Relaxed surfaces of Ag6Al5 (Cm)

Miller indices refer to the conventional cell with roughly a = 15.0 Å, b = 3.0 Å, c = 8.4 Å, beta = 91.7°. A slab's termination, or an adsorbate's site, needn't be the most stable one. Unless it was free, the lattice is the bulk crystal's, which may come from another functional.

A (112) slab (30 Ag and 25 Al atoms), relaxed in r2SCAN with the first 11 atoms held:
55
Lattice="7.5622 0 0 0.8846 10.1859 0 0 0 23.9299" pbc="T T F"
Al 0.673 1.451 11.943
Ag 2.47 6.027 11.911
Ag 7.331 6.969 11.914
Al 6.866 9.802 11.947
Ag 3.345 0.636 12.019
Ag 5.646 2.459 12.018
Al 2.91 3.309 11.95
Al 7.84 4.229 11.955
Al 5.1 5.208 11.974
Ag 4.695 7.967 11.971
Ag 1.955 8.943 11.989
Ag 3.616 9.241 7.123
Ag 7.547 0.016 7.191
Ag 4.904 1.006 7.235
Ag 2.157 2.004 7.232
Al 7.075 2.805 7.235
Ag 4.524 3.904 7.198
Ag 6.854 5.714 7.229
Al 4.139 6.561 7.196
Al 1.416 7.52 7.203
Al 6.252 8.458 7.203
Al 1.87 4.708 7.261
Ag 3.038 7.652 9.539
Ag 1.647 0.374 9.604
Al 6.561 1.223 9.596
Ag 3.921 2.278 9.621
Al 1.26 3.096 9.599
Ag 6.23 4.1 9.646
Al 3.515 4.942 9.593
Al 0.876 5.902 9.604
Al 5.672 6.841 9.592
Ag 7.888 8.596 9.586
Ag 5.259 9.586 9.625
Ag 6.736 5.359 14.246
Ag 5.08 0.832 14.35
Al 2.341 1.68 14.305
Al 4.517 3.577 14.345
Ag 1.86 4.382 14.307
Ag 4.097 6.334 14.328
Ag 1.383 7.33 14.341
Al 6.291 8.168 14.327
Al 1.001 10.031 14.317
Al 7.25 2.615 14.352
Ag 3.682 9.189 14.382
Al 1.765 0.036 16.685
Al 6.635 1.017 16.718
Al 3.975 2.026 16.713
Ag 1.308 2.708 16.7
Ag 6.209 3.768 16.659
Ag 3.544 4.732 16.696
Ag 0.785 5.74 16.725
Al 5.679 6.589 16.696
Al 7.971 8.418 16.704
Ag 3.071 7.587 16.812
Ag 5.406 9.419 16.772

A (601) slab (30 Ag and 25 Al atoms), relaxed in r2SCAN with the first 11 atoms held:
55
Lattice="2.909 0 0 -1.4545 26.493 0 0 0 23.9542" pbc="T T F"
Al 0 3.009 11.934
Al 0 7.865 11.91
Ag 1.454 10.341 11.908
Al 1.454 15.116 11.935
Ag 0 17.419 11.916
Ag 1.454 19.999 11.935
Ag 1.454 0.63 11.969
Ag 1.454 5.403 12.046
Al 0 12.717 11.986
Al 0 22.337 11.95
Ag 1.454 24.623 11.978
Ag 1.454 26.359 7.085
Ag 1.454 6.989 7.216
Al 1.454 11.947 7.246
Ag 0 14.272 7.231
Ag 1.454 16.822 7.21
Al 0 19.15 7.164
Al 0 23.969 7.216
Al 1.454 2.203 7.264
Al 0 4.641 7.254
Ag 0 9.593 7.264
Ag 1.454 21.556 7.285
Al 0 15.938 9.478
Ag 0 25.475 9.549
Ag 0 1.515 9.593
Al 1.454 3.83 9.605
Ag 0 6.136 9.637
Ag 1.454 8.652 9.627
Al 0 11.071 9.589
Ag 1.454 18.405 9.589
Al 0 20.756 9.591
Al 1.454 23.154 9.605
Ag 1.454 13.481 9.705
Al 1.454 26.26 14.249
Ag 1.454 2.236 14.286
Al 1.454 7.042 14.256
Ag 0 9.379 14.265
Ag 1.454 11.97 14.271
Al 0 14.308 14.307
Ag 1.454 16.603 14.317
Ag 0 19.103 14.316
Al 1.454 21.452 14.34
Al 0 4.629 14.363
Ag 0 23.841 14.391
Ag 0 1.247 16.649
Al 0 6.237 16.63
Ag 1.454 8.53 16.633
Ag 1.454 3.87 16.66
Ag 0 11.116 16.666
Al 1.454 13.475 16.678
Al 1.454 18.254 16.655
Al 1.454 23.052 16.733
Al 0 25.444 16.678
Ag 0 15.865 16.76
Ag 0 20.666 16.759

A (401) slab (24 Ag and 20 Al atoms), relaxed in r2SCAN with the first 16 atoms held:
44
Lattice="2.909 0 0 -1.4545 18.5717 0 0 0 27.5238" pbc="T T F"
Ag 0 7.699 11.447
Al 1.454 5.243 11.763
Ag 0 2.818 12.21
Al 1.454 0.43 12.402
Ag 1.454 16.646 12.738
Ag 0 14.166 13.064
Al 1.454 11.896 13.327
Ag 0 9.575 13.607
Ag 1.454 7.013 13.916
Al 0 4.731 14.227
Al 1.454 2.358 14.582
Ag 1.454 18.563 14.805
Al 0 16.107 15.121
Ag 1.454 13.682 15.568
Al 0 11.293 15.76
Ag 1.454 8.938 16.097
Ag 0 3.584 7.344
Al 1.454 1.355 7.593
Al 1.454 17.567 7.914
Ag 0 15.247 7.994
Al 1.454 12.926 8.417
Ag 0 10.556 8.782
Al 1.454 8.173 8.96
Ag 0 5.878 9.193
Ag 1.454 3.367 9.767
Al 0 0.987 10.022
Ag 0 17.236 10.276
Ag 1.454 14.711 10.56
Al 0 12.417 10.889
Al 1.454 10.038 11.182
Ag 0 6.475 16.393
Al 1.454 4.213 16.671
Ag 0 1.89 16.933
Ag 0 17.896 17.262
Al 1.454 15.572 17.546
Al 0 13.144 17.93
Ag 1.454 10.724 18.356
Al 0 8.368 18.534
Ag 1.454 6.04 18.906
Al 0 3.695 19.14
Ag 1.454 1.405 19.426
Ag 1.454 17.486 19.736
Al 0 15.259 19.965
Ag 1.454 13.004 20.191

A (40-3) slab (30 Ag and 25 Al atoms), relaxed in r2SCAN with the first 11 atoms held:
55
Lattice="2.909 0 0 1.4545 27.5157 0 0 0 23.6345" pbc="T T F"
Ag 1.454 2.376 11.733
Ag 1.454 27.325 11.734
Al 1.454 7.376 11.778
Al 2.909 9.883 11.84
Al 1.454 12.4 11.839
Al 2.909 14.916 11.806
Ag 1.454 17.359 11.817
Ag 2.909 24.776 11.802
Ag 2.909 4.935 11.87
Ag 2.909 19.927 11.901
Al 1.454 22.361 11.865
Al 2.909 13.341 7.138
Al 1.454 0.725 7.25
Ag 1.454 5.664 7.246
Ag 2.909 8.285 7.25
Al 1.454 15.74 7.165
Al 2.909 18.267 7.195
Al 1.454 20.76 7.232
Ag 2.909 23.162 7.18
Ag 1.454 25.831 7.247
Ag 1.454 10.993 7.274
Ag 2.909 3.079 7.351
Ag 2.909 16.517 9.422
Al 1.454 24.072 9.398
Al 1.454 4.09 9.516
Ag 1.454 13.992 9.546
Ag 1.454 19.055 9.46
Al 2.909 26.561 9.517
Al 2.909 1.499 9.583
Ag 2.909 6.587 9.568
Ag 1.454 9.188 9.59
Al 2.909 11.594 9.569
Ag 2.909 21.619 9.615
Ag 1.454 10.583 14.025
Ag 1.454 0.716 14.072
Al 1.454 5.636 14.139
Ag 2.909 8.034 14.058
Ag 2.909 13.149 14.056
Ag 1.454 15.715 14.1
Al 2.909 18.137 14.059
Al 2.909 23.211 14.145
Al 1.454 25.772 14.124
Ag 2.909 3.252 14.196
Al 1.454 20.688 14.175
Ag 1.454 18.761 16.293
Ag 2.909 21.466 16.322
Ag 1.454 24.088 16.308
Al 2.909 1.602 16.44
Al 1.454 9.004 16.408
Ag 2.909 11.38 16.421
Ag 1.454 14.021 16.441
Ag 2.909 26.684 16.439
Al 1.454 4.109 16.487
Al 2.909 6.57 16.453
Al 2.909 16.381 16.491
